Relaxed structures: Fm-3m Al(100) on P42/mbc PdSe(001)

17 cells of Al(100) on 1 of PdSe(001), with [053] along [100]; the film is strained by +0.4% and +0.4% in the plane and −0.4% along its normal. The learned potential PET-MAD placed the film on the substrate, for up to three pairs of terminations. DFT then relaxed up to 6 Å on each side of the interface, with the rest of the substrate held and the rest of the film rigid, and the same atoms of each slab alone.

The interface (Al102Pd84Se84), relaxed in r2SCAN+rVV10:
270
Lattice="11.6486 0 0 0 11.6486 0 0 0 50.4" pbc="T T F"
Pd 10.362 0.346 7.657
Pd 1.305 11.258 7.672
Pd 8.45 2.613 8.023
Pd 3.193 8.982 8.035
Se 1.117 4.652 8.747
Se 2.097 1.542 8.818
Se 7.827 4.783 8.778
Se 3.822 6.82 8.799
Se 10.528 6.954 8.756
Se 9.543 10.087 8.82
Se 4.728 10.583 8.935
Se 6.909 1.041 8.96
Pd 10.295 4.548 9.013
Pd 1.351 7.054 9.028
Pd 4.485 1.405 9.127
Se 4.578 3.84 9.066
Se 7.072 7.784 9.064
Pd 7.15 10.222 9.109
Se 10.492 2.104 9.204
Se 1.147 9.497 9.212
Pd 2.668 4.202 10.613
Pd 8.984 7.452 10.616
Pd 8.55 1.649 10.714
Pd 6.356 4.334 10.697
Pd 5.296 7.303 10.705
Pd 3.091 9.992 10.706
Pd 0.622 1.546 10.784
Pd 11.021 10.093 10.785
Se 4.518 3.783 12.237
Se 7.135 7.867 12.238
Se 10.388 2.063 12.317
Se 1.26 9.584 12.317
Se 6.963 1.124 12.447
Pd 4.521 1.325 12.414
Se 1.119 4.692 12.417
Se 10.53 6.956 12.42
Pd 7.124 10.322 12.422
Se 4.683 10.523 12.436
Pd 10.325 4.515 12.46
Pd 1.322 7.13 12.457
Se 7.883 4.546 12.628
Se 3.765 7.102 12.63
Se 2.105 1.283 12.664
Se 9.54 10.367 12.666
Pd 10.135 0.525 14.198
Pd 7.484 2.697 14.198
Pd 1.66 3.127 14.198
Pd 4.311 5.299 14.198
Pd 7.338 6.35 14.198
Pd 9.989 8.522 14.198
Pd 4.165 8.951 14.198
Pd 1.513 11.123 14.198
Se 2.063 1.281 15.779
Se 7.888 4.544 15.779
Se 3.761 7.105 15.779
Se 9.585 10.368 15.779
Se 6.948 1.124 15.954
Pd 4.51 1.314 15.954
Pd 10.335 4.51 15.954
Se 1.124 4.7 15.954
Se 10.525 6.948 15.954
Pd 1.314 7.138 15.954
Pd 7.138 10.335 15.954
Se 4.7 10.525 15.954
Se 10.368 2.063 16.13
Se 4.544 3.761 16.13
Se 7.105 7.888 16.13
Se 1.281 9.585 16.13
Pd 0.525 1.513 17.711
Pd 8.522 1.66 17.711
Pd 2.697 4.165 17.711
Pd 6.35 4.311 17.711
Pd 5.299 7.338 17.711
Pd 8.951 7.484 17.711
Pd 3.127 9.989 17.711
Pd 11.123 10.135 17.711
Se 10.368 2.063 19.292
Se 4.544 3.761 19.292
Se 7.105 7.888 19.292
Se 1.281 9.585 19.292
Se 6.948 1.124 19.467
Pd 4.51 1.314 19.467
Pd 10.335 4.51 19.467
Se 1.124 4.7 19.467
Se 10.525 6.948 19.467
Pd 1.314 7.138 19.467
Pd 7.138 10.335 19.467
Se 4.7 10.525 19.467
Se 2.063 1.281 19.642
Se 7.888 4.544 19.642
Se 3.761 7.105 19.642
Se 9.585 10.368 19.642
Pd 10.135 0.525 21.224
Pd 7.484 2.697 21.224
Pd 1.66 3.127 21.224
Pd 4.311 5.299 21.224
Pd 7.338 6.35 21.224
Pd 9.989 8.522 21.224
Pd 4.165 8.951 21.224
Pd 1.513 11.123 21.224
Se 2.063 1.281 22.805
Se 7.888 4.544 22.805
Se 3.761 7.105 22.805
Se 9.585 10.368 22.805
Se 6.948 1.124 22.98
Pd 4.51 1.314 22.98
Pd 10.335 4.51 22.98
Se 1.124 4.7 22.98
Se 10.525 6.948 22.98
Pd 1.314 7.138 22.98
Pd 7.138 10.335 22.98
Se 4.7 10.525 22.98
Se 10.368 2.063 23.155
Se 4.544 3.761 23.155
Se 7.105 7.888 23.155
Se 1.281 9.585 23.155
Pd 0.525 1.513 24.736
Pd 8.522 1.66 24.736
Pd 2.697 4.165 24.736
Pd 6.35 4.311 24.736
Pd 5.299 7.338 24.736
Pd 8.951 7.484 24.736
Pd 3.127 9.989 24.736
Pd 11.123 10.135 24.736
Se 10.366 2.073 26.307
Se 4.554 3.768 26.289
Se 7.118 7.938 26.302
Se 1.284 9.53 26.278
Pd 4.571 1.343 26.402
Pd 7.205 10.393 26.397
Se 4.775 10.571 26.352
Pd 10.317 4.507 26.522
Se 1.119 4.659 26.524
Se 10.508 6.945 26.514
Pd 1.311 7.099 26.505
Se 7.013 1.198 26.599
Se 2.121 1.275 26.582
Se 3.761 7.126 26.641
Se 7.866 4.569 26.703
Se 9.624 10.382 26.672
Pd 4.349 9.031 28.138
Pd 1.686 11.048 28.131
Pd 10.288 0.53 28.219
Pd 4.422 5.312 28.193
Pd 1.736 3.06 28.251
Pd 7.368 6.45 28.274
Pd 10.029 8.549 28.276
Pd 7.463 2.814 28.429
Se 5.515 10.793 29.39
Se 2.274 1.171 29.701
Se 3.953 7.14 29.692
Pd 1.507 7.064 29.838
Se 7.861 4.713 29.903
Se 9.886 10.42 29.861
Pd 10.358 4.571 30.046
Se 10.688 6.999 29.995
Se 1.166 4.601 30.07
Se 1.761 9.499 30.052
Se 10.329 2.082 30.189
Se 4.364 3.866 30.25
Se 7.375 7.938 30.322
Pd 4.668 1.34 30.391
Se 7.108 1.568 30.546
Pd 7.598 10.533 31.093
Al 0.476 0.965 31.384
Pd 4.035 10.266 31.383
Al 11.573 9.964 31.674
Pd 5.258 7.535 31.789
Pd 6.067 4.87 31.919
Al 1.206 7.473 32.418
Al 10.213 7.478 32.409
Al 7.579 6.755 32.549
Al 7.756 3.281 32.594
Al 10.156 4.661 32.647
Al 1.371 4.791 32.569
Al 5.142 0.353 32.737
Al 4.592 2.974 32.655
Al 8.076 0.618 32.804
Al 3.853 5.813 32.845
Pd 10.189 2.059 32.903
Al 6.178 9.517 32.867
Al 8.997 9.759 32.926
Al 2.327 11.218 32.878
Al 2.002 2.266 33.052
Al 3.425 8.64 33.075
Al 5.888 4.737 34.586
Al 11.375 6.194 34.646
Al 9.94 0.023 34.724
Al 6.439 1.952 34.732
Al 0.202 3.401 34.716
Al 3.067 4.09 34.838
Al 8.611 5.503 34.819
Al 5.195 7.498 34.755
Al 10.655 8.902 34.843
Al 0.92 0.672 34.939
Al 3.722 1.308 34.901
Al 2.381 6.829 34.921
Al 7.897 8.195 34.87
Al 1.627 9.584 34.896
Al 9.146 2.775 34.971
Al 4.446 10.292 34.966
Al 7.164 10.918 34.971
Al 4.795 3.082 36.809
Al 7.47 3.785 36.822
Al 10.281 4.454 36.84
Al 1.348 5.086 36.835
Al 4.121 5.804 36.842
Al 6.826 6.47 36.808
Al 9.607 7.16 36.83
Al 5.478 0.339 36.91
Al 8.228 1.017 36.862
Al 10.946 1.709 36.902
Al 2.025 2.382 36.873
Al 0.664 7.831 36.875
Al 3.416 8.526 36.881
Al 6.145 9.199 36.903
Al 8.904 9.906 36.882
Al 11.594 10.6 36.871
Al 2.691 11.278 36.896
Al 1.008 0.662 38.861
Al 3.749 1.348 38.861
Al 6.49 2.033 38.861
Al 9.231 2.718 38.861
Al 0.323 3.403 38.861
Al 3.064 4.088 38.861
Al 5.805 4.774 38.861
Al 8.546 5.459 38.861
Al 11.287 6.144 38.861
Al 2.379 6.829 38.861
Al 5.12 7.515 38.861
Al 7.86 8.2 38.861
Al 10.601 8.885 38.861
Al 1.694 9.57 38.861
Al 4.434 10.255 38.861
Al 7.175 10.941 38.861
Al 9.916 11.626 38.861
Al 5.459 0.318 40.867
Al 8.2 1.004 40.867
Al 10.941 1.689 40.867
Al 2.033 2.374 40.867
Al 4.774 3.059 40.867
Al 7.515 3.745 40.867
Al 10.256 4.43 40.867
Al 1.348 5.115 40.867
Al 4.089 5.8 40.867
Al 6.83 6.485 40.867
Al 9.57 7.171 40.867
Al 0.663 7.856 40.867
Al 3.404 8.541 40.867
Al 6.145 9.226 40.867
Al 8.885 9.911 40.867
Al 11.626 10.597 40.867
Al 2.718 11.282 40.867
Al 1.006 0.66 42.89
Al 3.747 1.345 42.89
Al 6.487 2.03 42.89
Al 9.228 2.716 42.89
Al 0.32 3.401 42.89
Al 3.061 4.086 42.89
Al 5.802 4.771 42.89
Al 8.543 5.457 42.89
Al 11.284 6.142 42.89
Al 2.376 6.827 42.89
Al 5.117 7.512 42.89
Al 7.858 8.197 42.89
Al 10.599 8.883 42.89
Al 1.691 9.568 42.89
Al 4.432 10.253 42.89
Al 7.173 10.938 42.89
Al 9.913 11.623 42.89

The strained slab of Fm-3m Al(100) alone (Al102), relaxed in r2SCAN+rVV10:
102
Lattice="11.6486 0 0 0 11.6486 0 0 0 24" pbc="T T F"
Al 5.476 0.318 6.899
Al 8.217 1.003 6.899
Al 10.958 1.688 6.899
Al 2.05 2.373 6.899
Al 4.791 3.058 6.899
Al 7.532 3.744 6.899
Al 10.273 4.429 6.899
Al 1.365 5.114 6.899
Al 4.106 5.799 6.899
Al 6.847 6.484 6.899
Al 9.587 7.17 6.899
Al 0.68 7.855 6.899
Al 3.421 8.54 6.899
Al 6.161 9.225 6.899
Al 8.902 9.911 6.899
Al 11.643 10.596 6.899
Al 2.735 11.281 6.899
Al 1.022 0.66 8.965
Al 3.763 1.345 8.965
Al 6.504 2.03 8.965
Al 9.245 2.716 8.965
Al 0.337 3.401 8.965
Al 3.078 4.086 8.965
Al 5.819 4.771 8.965
Al 8.56 5.457 8.965
Al 11.301 6.142 8.965
Al 2.393 6.827 8.965
Al 5.134 7.512 8.965
Al 7.875 8.197 8.965
Al 10.615 8.883 8.965
Al 1.708 9.568 8.965
Al 4.449 10.253 8.965
Al 7.189 10.938 8.965
Al 9.93 11.624 8.965
Al 5.477 0.318 11.016
Al 8.218 1.003 11.016
Al 10.958 1.688 11.016
Al 2.051 2.373 11.016
Al 4.792 3.058 11.016
Al 7.532 3.744 11.016
Al 10.273 4.429 11.016
Al 1.365 5.114 11.016
Al 4.106 5.799 11.016
Al 6.847 6.484 11.016
Al 9.588 7.17 11.016
Al 0.68 7.855 11.016
Al 3.421 8.54 11.016
Al 6.162 9.225 11.016
Al 8.903 9.911 11.016
Al 11.644 10.596 11.016
Al 2.736 11.281 11.016
Al 1.023 0.66 13.008
Al 3.764 1.345 13.008
Al 6.505 2.031 13.008
Al 9.246 2.716 13.008
Al 0.338 3.401 13.008
Al 3.079 4.086 13.008
Al 5.82 4.772 13.008
Al 8.561 5.457 13.008
Al 11.302 6.142 13.008
Al 2.394 6.827 13.008
Al 5.135 7.512 13.008
Al 7.875 8.198 13.008
Al 10.616 8.883 13.008
Al 1.708 9.568 13.008
Al 4.449 10.253 13.008
Al 7.19 10.938 13.008
Al 9.931 11.624 13.008
Al 5.474 0.316 15.014
Al 8.215 1.002 15.014
Al 10.956 1.687 15.014
Al 2.048 2.372 15.014
Al 4.789 3.057 15.014
Al 7.53 3.742 15.014
Al 10.271 4.428 15.014
Al 1.363 5.113 15.014
Al 4.104 5.798 15.014
Al 6.845 6.483 15.014
Al 9.585 7.168 15.014
Al 0.678 7.854 15.014
Al 3.419 8.539 15.014
Al 6.16 9.224 15.014
Al 8.9 9.909 15.014
Al 11.641 10.595 15.014
Al 2.733 11.28 15.014
Al 1.021 0.658 17.037
Al 3.761 1.343 17.037
Al 6.502 2.028 17.037
Al 9.243 2.714 17.037
Al 0.335 3.399 17.037
Al 3.076 4.084 17.037
Al 5.817 4.769 17.037
Al 8.558 5.454 17.037
Al 11.299 6.14 17.037
Al 2.391 6.825 17.037
Al 5.132 7.51 17.037
Al 7.873 8.195 17.037
Al 10.614 8.88 17.037
Al 1.706 9.566 17.037
Al 4.447 10.251 17.037
Al 7.188 10.936 17.037
Al 9.928 11.621 17.037
